Relaxed structures from a DFT study of N on O's site in free-standing monolayer BiOCl

They can include metastable forms and reference structures, such as a clean host or a free molecule. Learned potentials proposed many of the starting structures, and made any amorphous part.

A slab (Bi50Cl50NO49, charge +1), relaxed in r2SCAN+rVV10:
150
Lattice="19.2536 0 0 0 19.2536 0 0 0 21" pbc="T T F"
Cl 3.861 3.867 7.85
Cl 15.388 3.867 7.85
Cl 19.25 3.872 7.839
Cl 7.701 0.001 7.868
Cl 11.551 0 7.868
Cl 7.7 3.852 7.864
Cl 11.551 3.851 7.864
Cl 3.851 7.701 7.853
Cl 7.7 7.702 7.865
Cl 11.552 7.704 7.865
Cl 15.398 7.703 7.853
Cl 19.251 7.709 7.859
Cl 3.849 11.55 7.871
Cl 7.702 11.547 7.87
Cl 11.551 11.548 7.87
Cl 0 11.552 7.87
Cl 15.403 11.551 7.872
Cl 0 15.396 7.873
Cl 3.859 15.396 7.873
Cl 7.7 15.402 7.871
Cl 11.553 15.402 7.871
Cl 15.394 15.395 7.873
Cl 0 19.229 7.872
Cl 3.851 19.243 7.867
Cl 15.401 19.241 7.866
Bi 5.779 1.922 9.235
Bi 9.628 1.922 9.237
Bi 13.476 1.923 9.235
Bi 1.956 5.798 9.197
Bi 5.787 5.776 9.233
Bi 9.628 5.779 9.234
Bi 13.471 5.776 9.233
Bi 17.303 5.797 9.197
Bi 1.923 9.643 9.234
Bi 5.78 9.636 9.24
Bi 9.627 9.627 9.24
Bi 13.474 9.635 9.24
Bi 17.33 9.642 9.234
Bi 1.924 13.486 9.25
Bi 5.772 13.48 9.243
Bi 9.626 13.478 9.247
Bi 13.48 13.48 9.243
Bi 17.327 13.486 9.25
Bi 1.92 17.328 9.247
Bi 5.772 17.325 9.248
Bi 9.627 17.328 9.238
Bi 13.48 17.326 9.248
Bi 17.331 17.328 9.247
Bi 1.921 1.933 9.267
Bi 17.334 1.933 9.266
O 5.77 0.001 10.507
O 9.626 0.001 10.506
O 13.483 0.001 10.506
O 3.843 1.934 10.51
O 7.701 1.926 10.503
O 11.553 1.926 10.502
O 15.409 1.934 10.51
N 0 1.953 10.497
O 5.778 3.849 10.498
O 9.627 3.85 10.503
O 13.475 3.85 10.498
O 1.952 3.879 10.484
O 17.302 3.877 10.485
O -0.001 5.754 10.478
O 3.86 5.788 10.493
O 7.7 5.78 10.503
O 11.554 5.78 10.504
O 15.393 5.788 10.493
O 1.918 7.695 10.496
O 5.77 7.702 10.508
O 9.627 7.699 10.509
O 13.484 7.703 10.508
O 17.334 7.695 10.496
O -0.001 9.632 10.506
O 3.849 9.618 10.51
O 7.7 9.624 10.508
O 11.553 9.625 10.509
O 15.404 9.618 10.51
O 5.772 11.549 10.512
O 13.481 11.549 10.513
O 1.924 11.553 10.512
O 9.626 11.551 10.512
O 17.329 11.554 10.513
O 0 13.482 10.52
O 3.852 13.477 10.516
O 7.704 13.473 10.512
O 11.548 13.473 10.512
O 15.401 13.477 10.516
O 1.925 15.405 10.522
O 5.778 15.404 10.51
O 9.626 15.404 10.508
O 13.475 15.404 10.511
O 17.327 15.405 10.522
O 0 17.334 10.512
O 3.862 17.321 10.517
O 7.698 17.33 10.508
O 11.555 17.33 10.508
O 15.391 17.32 10.517
O 1.944 19.239 10.514
O 17.309 19.24 10.513
Bi 0.001 3.873 11.66
Bi 0 0.044 11.772
Bi 7.703 -0.001 11.775
Bi 11.551 0 11.775
Bi 7.707 3.848 11.77
Bi 11.55 3.849 11.77
Bi 3.87 3.855 11.771
Bi 15.387 3.855 11.772
Bi 0.001 7.723 11.761
Bi 3.857 7.708 11.754
Bi 7.706 7.701 11.776
Bi 11.549 7.701 11.776
Bi 15.399 7.707 11.755
Bi -0.001 11.566 11.779
Bi 3.851 11.559 11.781
Bi 7.701 11.554 11.777
Bi 11.552 11.553 11.777
Bi 15.401 11.558 11.782
Bi -0.001 15.423 11.786
Bi 3.849 15.406 11.786
Bi 7.703 15.404 11.779
Bi 11.55 15.405 11.779
Bi 15.402 15.406 11.787
Bi 3.853 19.245 11.785
Bi 15.4 19.247 11.785
Cl 5.775 1.936 13.145
Cl 9.625 1.933 13.145
Cl 13.476 1.934 13.145
Cl 17.314 1.949 13.149
Cl 1.935 1.95 13.149
Cl 1.857 5.707 13.133
Cl 17.389 5.71 13.133
Cl 5.764 5.779 13.145
Cl 9.625 5.777 13.146
Cl 13.486 5.779 13.146
Cl 1.914 9.604 13.144
Cl 5.76 9.609 13.148
Cl 9.625 9.62 13.15
Cl 13.491 9.611 13.149
Cl 17.337 9.606 13.144
Cl 9.626 17.332 13.148
Cl 1.929 13.468 13.155
Cl 5.779 13.468 13.152
Cl 9.626 13.47 13.152
Cl 13.474 13.469 13.153
Cl 17.326 13.468 13.155
Cl 1.962 17.311 13.161
Cl 5.782 17.329 13.155
Cl 13.471 17.328 13.155
Cl 17.293 17.311 13.16

A slab (Bi50Cl50NO49, charge +1, net moment 2 μB), relaxed in HSE06:
150
Lattice="19.2772 0 0 0 19.2772 0 0 0 21" pbc="T T F"
Cl 15.499 0.091 7.834
Cl 15.536 3.73 7.821
Cl 3.876 3.904 7.804
Cl 3.859 7.727 7.842
Cl 3.855 11.57 7.849
Cl 3.872 19.264 7.828
Cl 0.007 0.021 7.903
Cl 7.716 0.009 7.851
Cl 11.563 0.015 7.853
Cl 0.039 3.843 7.861
Cl 11.575 3.847 7.854
Cl 7.726 3.863 7.85
Cl 7.721 7.715 7.852
Cl 11.594 7.691 7.859
Cl 15.445 7.685 7.855
Cl 19.265 7.719 7.855
Cl 7.718 11.563 7.851
Cl 11.578 11.554 7.852
Cl 15.416 11.557 7.851
Cl 19.268 11.568 7.852
Cl 3.852 15.419 7.86
Cl 7.713 15.423 7.856
Cl 11.57 15.427 7.857
Cl 15.416 15.423 7.861
Cl 19.259 15.426 7.867
Bi 2.031 2.011 9.122
Bi 5.821 1.92 9.234
Bi 9.623 1.929 9.248
Bi 17.165 1.916 9.184
Bi 1.961 5.815 9.216
Bi 5.803 5.8 9.232
Bi 9.638 5.782 9.245
Bi 17.363 5.783 9.244
Bi 9.64 9.639 9.241
Bi 13.487 9.645 9.23
Bi 17.345 9.641 9.219
Bi 1.94 9.664 9.221
Bi 5.799 9.659 9.228
Bi 1.934 13.518 9.23
Bi 5.782 13.506 9.234
Bi 9.632 13.496 9.242
Bi 13.484 13.488 9.234
Bi 17.338 13.498 9.232
Bi 9.621 17.349 9.248
Bi 5.77 17.354 9.24
Bi 13.409 1.913 9.251
Bi 13.478 5.79 9.261
Bi 13.461 17.322 9.263
Bi 17.346 17.336 9.274
Bi 1.905 17.394 9.256
O 1.92 0.006 10.499
O 5.782 0.01 10.49
O 9.631 -0.001 10.507
O 13.474 -0.001 10.502
N 0.175 1.754 10.502
O 3.866 1.946 10.467
O 7.708 1.934 10.502
O 11.551 1.929 10.513
O 15.4 1.919 10.484
O 13.494 3.846 10.504
O 17.381 3.822 10.498
O 1.955 3.89 10.452
O 5.79 3.866 10.485
O 9.638 3.864 10.506
O 0.009 5.805 10.513
O 3.866 5.806 10.484
O 7.713 5.795 10.5
O 11.58 5.786 10.501
O 15.447 5.759 10.499
O 1.929 7.731 10.495
O 5.786 7.727 10.497
O 9.645 7.711 10.507
O 13.511 7.694 10.499
O 17.359 7.711 10.494
O 3.862 9.645 10.491
O 7.717 9.642 10.496
O 11.577 9.628 10.499
O 15.42 9.626 10.498
O -0.001 9.654 10.485
O 1.93 11.574 10.491
O 5.785 11.571 10.495
O 9.643 11.562 10.499
O 13.494 11.559 10.492
O 17.341 11.567 10.493
O 3.855 13.501 10.494
O 7.712 13.493 10.499
O 11.563 13.488 10.502
O 15.41 13.492 10.498
O 19.271 13.497 10.497
O 1.918 15.422 10.509
O 5.781 15.424 10.499
O 9.633 15.42 10.503
O 13.477 15.418 10.501
O 17.339 15.415 10.514
O 11.56 17.343 10.507
O 15.398 17.338 10.514
O 19.26 17.337 10.532
O 3.849 17.356 10.5
O 7.704 17.35 10.504
O 17.316 19.247 10.547
Bi 3.812 0.022 11.744
Bi 3.873 3.86 11.726
Bi 3.884 7.745 11.734
Bi 15.416 7.728 11.738
Bi 0.014 7.797 11.747
Bi 3.857 11.585 11.75
Bi 19.275 11.584 11.75
Bi 15.425 3.845 11.754
Bi 7.709 3.866 11.766
Bi 11.566 3.859 11.779
Bi 0.02 4.04 11.812
Bi 7.719 7.721 11.764
Bi 11.56 7.718 11.769
Bi 7.71 11.574 11.757
Bi 11.566 11.566 11.757
Bi 15.422 11.568 11.753
Bi 0.009 15.384 11.766
Bi 3.852 15.436 11.758
Bi 7.699 15.424 11.764
Bi 11.547 15.407 11.77
Bi 15.406 15.404 11.766
Bi 15.393 19.246 11.781
Bi 7.689 19.271 11.767
Bi 11.543 19.265 11.778
Bi 19.194 19.175 11.879
Cl 1.908 1.92 13.095
Cl 5.777 1.947 13.131
Cl 9.635 1.938 13.146
Cl 13.484 1.94 13.142
Cl 17.361 1.885 13.135
Cl 5.779 5.788 13.137
Cl 9.646 5.79 13.147
Cl 13.52 5.761 13.143
Cl 1.914 9.638 13.145
Cl 5.776 9.633 13.14
Cl 9.649 9.626 13.146
Cl 13.514 9.611 13.139
Cl 17.36 9.627 13.145
Cl 1.919 13.488 13.148
Cl 5.782 13.491 13.142
Cl 9.64 13.485 13.147
Cl 13.489 13.481 13.146
Cl 17.343 13.476 13.149
Cl 9.633 17.35 13.149
Cl 5.784 17.353 13.138
Cl 1.834 5.703 13.166
Cl 17.472 5.673 13.174
Cl 1.944 17.333 13.171
Cl 13.475 17.345 13.155
Cl 17.299 17.325 13.196

A slab (Bi50Cl50NO49, net moment 1 μB), relaxed in HSE06:
150
Lattice="19.2772 0 0 0 19.2772 0 0 0 21" pbc="T T F"
Cl 7.715 3.847 7.849
Cl 11.559 3.846 7.848
Cl 3.903 3.889 7.84
Cl 15.372 3.889 7.839
Cl 0 7.729 7.845
Cl 3.874 7.728 7.85
Cl 7.719 7.721 7.848
Cl 11.554 7.722 7.847
Cl 15.401 7.729 7.849
Cl 0.001 11.564 7.847
Cl 3.856 11.572 7.846
Cl 7.711 11.58 7.847
Cl 11.562 11.579 7.847
Cl 15.421 11.573 7.846
Cl 0.001 15.402 7.839
Cl 3.856 15.415 7.838
Cl 7.711 15.416 7.849
Cl 11.564 15.417 7.849
Cl 15.42 15.414 7.837
Cl 3.892 19.223 7.826
Cl 15.388 19.225 7.827
Cl 0 19.27 7.828
Cl 11.563 19.267 7.85
Cl -0.001 3.833 7.893
Cl 7.713 19.266 7.85
Bi 1.94 1.897 9.238
Bi 5.791 1.941 9.244
Bi 9.639 1.928 9.248
Bi 13.486 1.941 9.244
Bi 17.336 1.899 9.241
Bi 5.783 5.786 9.243
Bi 13.493 5.786 9.242
Bi 1.929 9.623 9.244
Bi 5.786 9.631 9.248
Bi 9.638 9.639 9.249
Bi 13.491 9.631 9.248
Bi 17.346 9.623 9.244
Bi 1.931 13.475 9.232
Bi 5.795 13.482 9.243
Bi 9.639 13.492 9.248
Bi 13.482 13.482 9.243
Bi 17.344 13.476 9.231
Bi 1.96 17.326 9.213
Bi 17.317 17.328 9.213
Bi 5.791 17.351 9.237
Bi 13.486 17.352 9.236
Bi 1.934 5.774 9.261
Bi 9.638 5.786 9.251
Bi 17.343 5.775 9.261
Bi 9.639 17.348 9.251
N 0 2.011 10.437
O 3.865 1.921 10.512
O 7.708 1.924 10.503
O 11.568 1.924 10.503
O 15.41 1.922 10.512
O 1.969 3.888 10.51
O 5.788 3.856 10.499
O 9.638 3.85 10.506
O 13.488 3.857 10.498
O 17.306 3.888 10.51
O -0.001 5.787 10.496
O 3.877 5.802 10.507
O 7.718 5.783 10.511
O 11.558 5.783 10.511
O 15.399 5.802 10.507
O 1.934 7.708 10.513
O 5.799 7.721 10.507
O 9.638 7.714 10.503
O 13.477 7.721 10.506
O 17.343 7.709 10.512
O 0 9.627 10.503
O 3.859 9.641 10.503
O 7.716 9.647 10.509
O 11.56 9.647 10.509
O 15.417 9.641 10.502
O 1.928 11.56 10.499
O 5.784 11.568 10.507
O 9.638 11.572 10.509
O 13.493 11.568 10.506
O 17.349 11.56 10.499
O 0 13.48 10.491
O 3.855 13.494 10.501
O 7.71 13.495 10.505
O 11.566 13.496 10.505
O 15.421 13.494 10.5
O 1.926 15.414 10.49
O 5.779 15.412 10.507
O 9.638 15.419 10.509
O 13.498 15.412 10.507
O 17.351 15.414 10.49
O 0 17.341 10.484
O 3.859 17.335 10.491
O 7.712 17.344 10.507
O 11.565 17.344 10.506
O 15.418 17.335 10.491
O 1.95 19.248 10.471
O 17.326 19.249 10.471
O 5.783 19.271 10.499
O 9.638 19.275 10.506
O 13.493 19.271 10.498
Bi 3.87 0.004 11.744
Bi 15.407 0.004 11.744
Bi -0.001 15.364 11.739
Bi 3.873 15.398 11.739
Bi 15.403 15.4 11.739
Bi 0.001 19.144 11.728
Bi 7.712 -0.001 11.764
Bi 11.566 0 11.764
Bi -0.002 3.823 11.789
Bi 3.847 3.862 11.764
Bi 7.71 3.859 11.763
Bi 11.566 3.859 11.763
Bi 15.428 3.862 11.764
Bi 0 7.688 11.76
Bi 3.859 7.705 11.773
Bi 7.711 7.71 11.765
Bi 11.566 7.71 11.765
Bi 15.417 7.705 11.772
Bi -0.001 11.539 11.757
Bi 3.856 11.552 11.758
Bi 7.713 11.562 11.766
Bi 11.564 11.562 11.765
Bi 15.421 11.552 11.758
Bi 7.714 15.419 11.765
Bi 11.564 15.419 11.765
Cl 1.926 1.955 13.135
Cl 17.349 1.955 13.136
Cl 5.789 1.906 13.16
Cl 9.638 1.915 13.158
Cl 13.487 1.907 13.16
Cl 1.986 5.831 13.174
Cl 5.805 5.798 13.164
Cl 9.639 5.777 13.163
Cl 13.472 5.799 13.163
Cl 17.29 5.832 13.174
Cl 1.931 9.654 13.159
Cl 5.789 9.657 13.165
Cl 9.638 9.658 13.167
Cl 13.488 9.657 13.165
Cl 17.347 9.655 13.159
Cl 1.91 13.506 13.156
Cl 5.768 13.51 13.161
Cl 9.638 13.506 13.165
Cl 13.508 13.509 13.16
Cl 17.368 13.506 13.155
Cl 5.773 17.347 13.158
Cl 9.638 17.345 13.163
Cl 13.504 17.346 13.157
Cl 1.811 17.452 13.158
Cl 17.464 17.451 13.157

A slab (Bi50Cl50NO49, charge -1), relaxed in r2SCAN+rVV10:
150
Lattice="19.2536 0 0 0 19.2536 0 0 0 21" pbc="T T F"
Cl -0.001 3.862 7.813
Cl 3.907 3.904 7.831
Cl 7.708 3.856 7.837
Cl 11.545 3.856 7.835
Cl 15.342 3.903 7.827
Cl -0.001 7.719 7.829
Cl 3.864 7.716 7.836
Cl 7.709 7.711 7.83
Cl 11.546 7.712 7.829
Cl 15.387 7.721 7.835
Cl 0.003 11.55 7.84
Cl 3.85 11.55 7.836
Cl 7.706 11.552 7.831
Cl 11.55 11.553 7.831
Cl 15.407 11.552 7.837
Cl 0.002 15.383 7.829
Cl 3.869 15.385 7.835
Cl 7.711 15.394 7.83
Cl 11.546 15.394 7.83
Cl 15.39 15.385 7.835
Cl 0.002 19.234 7.814
Cl 3.909 19.198 7.83
Cl 7.709 19.249 7.837
Cl 15.346 19.198 7.828
Cl 11.543 19.25 7.836
Bi 5.747 1.926 9.236
Bi 9.629 1.923 9.23
Bi 13.51 1.926 9.235
Bi 17.4 1.93 9.25
Bi 1.936 5.782 9.239
Bi 5.778 5.779 9.227
Bi 9.629 5.774 9.234
Bi 13.482 5.779 9.225
Bi 17.327 5.783 9.238
Bi 1.923 9.63 9.242
Bi 5.777 9.629 9.239
Bi 9.627 9.628 9.234
Bi 13.477 9.627 9.238
Bi 17.331 9.628 9.242
Bi 1.921 13.482 9.242
Bi 5.775 13.478 9.239
Bi 9.626 13.474 9.234
Bi 13.476 13.477 9.239
Bi 17.329 13.482 9.242
Bi 1.929 17.33 9.24
Bi 5.773 17.326 9.227
Bi 9.625 17.328 9.235
Bi 13.479 17.326 9.227
Bi 17.322 17.33 9.239
Bi 1.856 1.93 9.251
O 9.627 0.004 10.495
N 0 1.929 10.5
O 3.854 1.926 10.524
O 7.697 1.926 10.494
O 11.557 1.926 10.493
O 15.4 1.925 10.521
O 9.627 3.848 10.495
O 1.961 3.887 10.501
O 5.777 3.857 10.496
O 13.477 3.857 10.493
O 17.292 3.886 10.498
O 0 5.779 10.477
O 3.87 5.795 10.5
O 7.709 5.777 10.501
O 11.546 5.777 10.5
O 15.384 5.796 10.499
O 1.931 7.701 10.504
O 5.788 7.714 10.5
O 9.627 7.705 10.495
O 13.466 7.715 10.499
O 17.322 7.701 10.503
O 0 9.621 10.505
O 3.851 9.633 10.499
O 7.707 9.632 10.5
O 11.547 9.632 10.499
O 15.403 9.634 10.498
O 1.921 11.552 10.503
O 5.779 11.552 10.505
O 9.627 11.552 10.5
O 13.474 11.552 10.505
O 17.333 11.552 10.504
O 0.001 13.482 10.505
O 3.851 13.47 10.498
O 7.707 13.471 10.5
O 11.547 13.472 10.5
O 15.403 13.47 10.499
O 1.932 15.403 10.504
O 5.789 15.39 10.5
O 9.626 15.399 10.496
O 13.465 15.391 10.5
O 17.322 15.403 10.504
O 0 17.325 10.477
O 3.87 17.31 10.5
O 7.708 17.327 10.502
O 11.545 17.327 10.502
O 15.384 17.31 10.499
O 1.961 19.219 10.5
O 5.777 19.248 10.496
O 13.476 19.248 10.495
O 17.294 19.218 10.499
Bi 0.003 3.786 11.748
Bi 7.7 0.004 11.758
Bi 11.556 0.003 11.757
Bi 15.402 -0.001 11.759
Bi 0 0.076 11.75
Bi 7.703 3.848 11.757
Bi 11.557 3.848 11.756
Bi 3.856 3.859 11.762
Bi 15.405 3.861 11.759
Bi 0.005 7.676 11.763
Bi 3.857 7.703 11.773
Bi 7.705 7.702 11.761
Bi 11.554 7.701 11.761
Bi 15.403 7.701 11.773
Bi 0 11.556 11.769
Bi 3.852 11.555 11.766
Bi 7.705 11.553 11.766
Bi 11.552 11.552 11.766
Bi 15.404 11.554 11.765
Bi -0.001 15.438 11.764
Bi 3.852 15.407 11.773
Bi 7.701 15.404 11.761
Bi 11.551 15.404 11.762
Bi 15.4 15.407 11.773
Bi 3.852 19.251 11.76
Cl 1.938 1.926 13.187
Cl 5.796 1.924 13.171
Cl 9.624 1.927 13.158
Cl 13.455 1.925 13.167
Cl 17.309 1.921 13.185
Cl 1.978 5.827 13.171
Cl 5.791 5.79 13.165
Cl 9.625 5.775 13.163
Cl 13.46 5.789 13.164
Cl 17.27 5.829 13.17
Cl 1.926 9.628 13.163
Cl 5.782 9.632 13.17
Cl 9.626 9.629 13.169
Cl 13.469 9.634 13.17
Cl 17.326 9.629 13.163
Cl 1.929 13.469 13.162
Cl 5.784 13.466 13.17
Cl 9.627 13.472 13.169
Cl 13.469 13.467 13.17
Cl 17.327 13.469 13.163
Cl 1.98 17.266 13.171
Cl 5.794 17.312 13.165
Cl 9.626 17.33 13.163
Cl 13.458 17.312 13.165
Cl 17.275 17.267 13.171

A slab (Bi50Cl50NO49, charge -2, net moment 1 μB), relaxed in r2SCAN+rVV10:
150
Lattice="19.2536 0 0 0 19.2536 0 0 0 21" pbc="T T F"
Cl 0 3.866 7.801
Cl 3.907 3.902 7.815
Cl 7.707 3.856 7.823
Cl 11.546 3.855 7.823
Cl 15.345 3.901 7.815
Cl 0 7.718 7.816
Cl 3.863 7.717 7.821
Cl 7.709 7.712 7.816
Cl 11.545 7.712 7.817
Cl 15.39 7.719 7.822
Cl 0.001 11.552 7.827
Cl 3.848 11.551 7.823
Cl 7.704 11.552 7.818
Cl 11.55 11.552 7.817
Cl 15.407 11.551 7.823
Cl 0 15.383 7.817
Cl 3.865 15.383 7.823
Cl 7.71 15.391 7.818
Cl 11.544 15.392 7.817
Cl 15.389 15.384 7.822
Cl 0 19.232 7.803
Cl 3.908 19.199 7.815
Cl 7.707 19.249 7.824
Cl 11.544 19.25 7.823
Cl 15.347 19.2 7.815
Bi 5.746 1.925 9.239
Bi 9.629 1.923 9.232
Bi 13.511 1.925 9.238
Bi 1.933 5.781 9.241
Bi 5.777 5.778 9.229
Bi 9.628 5.774 9.236
Bi 13.48 5.778 9.229
Bi 17.326 5.781 9.241
Bi 1.923 9.627 9.245
Bi 5.777 9.628 9.24
Bi 9.627 9.628 9.235
Bi 13.477 9.627 9.24
Bi 17.33 9.627 9.245
Bi 1.924 13.48 9.245
Bi 5.777 13.478 9.241
Bi 9.627 13.475 9.236
Bi 13.478 13.477 9.24
Bi 17.332 13.481 9.245
Bi 1.931 17.328 9.243
Bi 5.775 17.326 9.23
Bi 9.628 17.328 9.237
Bi 13.481 17.325 9.23
Bi 17.325 17.328 9.242
Bi 1.857 1.928 9.254
Bi 17.4 1.928 9.253
O 9.627 0.002 10.494
N 0.001 1.927 10.501
O 3.855 1.925 10.522
O 7.697 1.925 10.494
O 11.556 1.925 10.493
O 15.4 1.925 10.522
O 9.627 3.849 10.494
O 1.96 3.885 10.5
O 5.778 3.857 10.495
O 13.476 3.857 10.494
O 17.293 3.885 10.5
O 0 5.777 10.477
O 3.869 5.794 10.499
O 7.708 5.778 10.5
O 11.547 5.778 10.5
O 15.385 5.794 10.499
O 1.932 7.701 10.504
O 5.788 7.713 10.499
O 9.627 7.705 10.494
O 13.467 7.713 10.499
O 17.323 7.701 10.504
O 0.001 9.621 10.506
O 3.852 9.633 10.498
O 7.707 9.631 10.499
O 11.548 9.631 10.499
O 15.403 9.633 10.498
O 1.923 11.552 10.504
O 5.779 11.551 10.505
O 9.627 11.552 10.5
O 13.475 11.552 10.505
O 17.332 11.552 10.504
O 0 13.482 10.506
O 3.852 13.471 10.499
O 7.707 13.472 10.5
O 11.548 13.472 10.499
O 15.402 13.471 10.499
O 1.932 15.402 10.505
O 5.788 15.39 10.5
O 9.627 15.398 10.495
O 13.466 15.391 10.499
O 17.322 15.402 10.505
O 0.001 17.325 10.478
O 3.87 17.31 10.501
O 7.708 17.326 10.501
O 11.546 17.326 10.501
O 15.384 17.31 10.499
O 1.961 19.219 10.501
O 5.778 19.247 10.496
O 13.476 19.247 10.495
O 17.295 19.219 10.501
Bi 0.001 0.072 11.747
Bi 0.002 3.785 11.746
Bi 7.701 0.004 11.755
Bi 11.556 0.002 11.754
Bi 7.702 3.847 11.754
Bi 11.556 3.846 11.754
Bi 3.854 3.858 11.758
Bi 15.404 3.858 11.758
Bi 0.002 7.675 11.76
Bi 3.857 7.702 11.77
Bi 7.705 7.701 11.758
Bi 11.552 7.7 11.758
Bi 15.4 7.701 11.769
Bi 0 11.553 11.766
Bi 3.852 11.553 11.763
Bi 7.705 11.553 11.763
Bi 11.55 11.552 11.763
Bi 15.402 11.553 11.763
Bi 0.001 15.433 11.761
Bi 3.855 15.405 11.771
Bi 7.703 15.404 11.759
Bi 11.552 15.403 11.759
Bi 15.401 15.405 11.77
Bi 15.403 19.25 11.759
Bi 3.852 19.25 11.759
Cl 1.946 1.924 13.199
Cl 5.797 1.925 13.184
Cl 9.626 1.926 13.171
Cl 13.455 1.925 13.183
Cl 17.305 1.923 13.198
Cl 1.979 5.827 13.184
Cl 5.793 5.79 13.176
Cl 9.626 5.776 13.175
Cl 13.459 5.79 13.177
Cl 17.272 5.827 13.184
Cl 1.927 9.628 13.176
Cl 5.784 9.633 13.182
Cl 9.627 9.629 13.181
Cl 13.47 9.634 13.182
Cl 17.327 9.629 13.175
Cl 1.928 13.471 13.176
Cl 5.785 13.467 13.182
Cl 9.627 13.472 13.181
Cl 13.469 13.467 13.182
Cl 17.325 13.471 13.176
Cl 1.979 17.271 13.185
Cl 5.795 17.312 13.178
Cl 9.627 17.328 13.176
Cl 13.458 17.314 13.178
Cl 17.274 17.273 13.185

A slab (Bi50Cl50NO49, charge +2, net moment 1 μB), relaxed in HSE06:
150
Lattice="19.2772 0 0 0 19.2772 0 0 0 21" pbc="T T F"
Cl 4.002 19.069 7.621
Cl 0.068 0.022 7.717
Cl 7.751 0.014 7.799
Cl 11.611 0.025 7.83
Cl 3.802 3.949 7.844
Cl 7.693 3.883 7.831
Cl 19.17 3.983 7.802
Cl 3.643 7.556 7.818
Cl 3.852 11.525 7.835
Cl 7.71 11.51 7.843
Cl 0.004 11.554 7.848
Cl 11.572 11.552 7.843
Cl 3.897 15.331 7.785
Cl 7.757 15.387 7.818
Cl 11.601 15.44 7.836
Cl 19.26 15.371 7.807
Cl 15.452 15.458 7.84
Cl 15.498 0.091 7.872
Cl 11.597 3.869 7.853
Cl 15.506 3.867 7.928
Cl 0.032 7.647 7.901
Cl 7.675 7.671 7.854
Cl 11.576 7.701 7.856
Cl 15.445 7.703 7.906
Cl 15.42 11.563 7.852
Bi 2.08 1.581 8.738
Bi 1.973 17.201 9.133
Bi 5.847 1.912 9.157
Bi 9.674 1.914 9.186
Bi 13.507 1.934 9.216
Bi 5.767 5.749 9.222
Bi 9.643 5.791 9.201
Bi 1.916 5.958 9.181
Bi 9.648 9.643 9.213
Bi 1.916 9.71 9.241
Bi 5.801 9.651 9.246
Bi 13.484 9.657 9.22
Bi 1.953 13.46 9.199
Bi 5.806 13.475 9.203
Bi 9.647 13.496 9.211
Bi 13.495 13.502 9.211
Bi 17.355 13.51 9.202
Bi 5.815 17.316 9.162
Bi 9.667 17.338 9.189
Bi 13.512 17.37 9.207
Bi 17.354 17.366 9.204
Bi 17.37 2.059 9.288
Bi 13.508 5.818 9.252
Bi 17.309 9.667 9.261
Bi 17.389 5.784 9.354
N 0.468 2.158 10.192
O 2.002 19.195 10.244
O 3.808 1.934 10.331
O 5.795 0.003 10.384
O 7.716 1.931 10.431
O 1.944 15.385 10.45
O 0.039 17.327 10.436
O 3.886 17.276 10.385
O 9.648 0.003 10.452
O 13.524 0.02 10.479
O 17.448 0.064 10.461
O 11.576 1.93 10.469
O 15.439 1.969 10.511
O 5.787 3.824 10.48
O 9.65 3.853 10.465
O 13.497 3.861 10.514
O 3.757 5.711 10.487
O 7.704 5.762 10.472
O 11.566 5.788 10.489
O 1.902 7.745 10.492
O 5.734 7.667 10.487
O 9.626 7.703 10.486
O 13.486 7.725 10.501
O 3.85 9.631 10.492
O 7.696 9.607 10.481
O 11.562 9.639 10.484
O 0.001 9.68 10.509
O 15.404 9.67 10.502
O 5.802 11.542 10.477
O 1.939 11.581 10.496
O 9.64 11.552 10.476
O 13.486 11.583 10.479
O 17.335 11.585 10.499
O 0 13.49 10.464
O 3.885 13.48 10.461
O 7.737 13.478 10.476
O 11.577 13.509 10.476
O 15.418 13.52 10.482
O 5.822 15.39 10.455
O 9.657 15.427 10.46
O 17.362 15.437 10.458
O 13.521 15.452 10.47
O 7.736 17.347 10.45
O 11.588 17.365 10.457
O 15.476 17.39 10.466
O 15.414 5.793 10.575
O 17.344 7.773 10.571
O 0.972 3.27 10.664
O 17.378 3.88 10.682
O 19.23 5.829 10.727
Bi 3.811 0.023 11.607
Bi 11.58 0.003 11.73
Bi 15.45 0.028 11.728
Bi 7.776 3.843 11.72
Bi 11.547 3.862 11.742
Bi 3.854 7.703 11.743
Bi 7.722 7.705 11.724
Bi 7.73 11.573 11.748
Bi 11.571 11.573 11.74
Bi 0.018 15.402 11.714
Bi 3.912 15.412 11.703
Bi 7.731 15.416 11.733
Bi 11.577 15.433 11.729
Bi 15.422 15.425 11.716
Bi 0.052 19.179 11.717
Bi 7.725 19.24 11.677
Bi 4.004 3.752 11.774
Bi 15.311 3.865 11.806
Bi 11.554 7.717 11.752
Bi 15.384 7.76 11.784
Bi 19.261 7.85 11.81
Bi 3.87 11.563 11.76
Bi 15.411 11.598 11.758
Bi 19.261 11.62 11.77
Bi 19 4.214 12.259
Cl 1.919 17.399 13.041
Cl 2.039 1.782 13.125
Cl 9.624 1.927 13.099
Cl 13.506 1.91 13.135
Cl 17.443 1.868 13.132
Cl 5.677 1.985 13.081
Cl 5.651 5.618 13.117
Cl 9.609 5.759 13.12
Cl 5.758 9.595 13.113
Cl 9.608 9.612 13.111
Cl 1.962 9.678 13.141
Cl 13.465 9.67 13.135
Cl 1.936 13.503 13.106
Cl 5.81 13.488 13.106
Cl 9.644 13.5 13.107
Cl 13.503 13.542 13.111
Cl 17.363 13.533 13.119
Cl 5.792 17.348 13.052
Cl 9.638 17.372 13.09
Cl 13.536 17.389 13.096
Cl 17.53 17.476 13.098
Cl 1.901 5.733 13.182
Cl 13.448 5.787 13.158
Cl 17.334 9.723 13.166
Cl 17.212 5.972 13.379
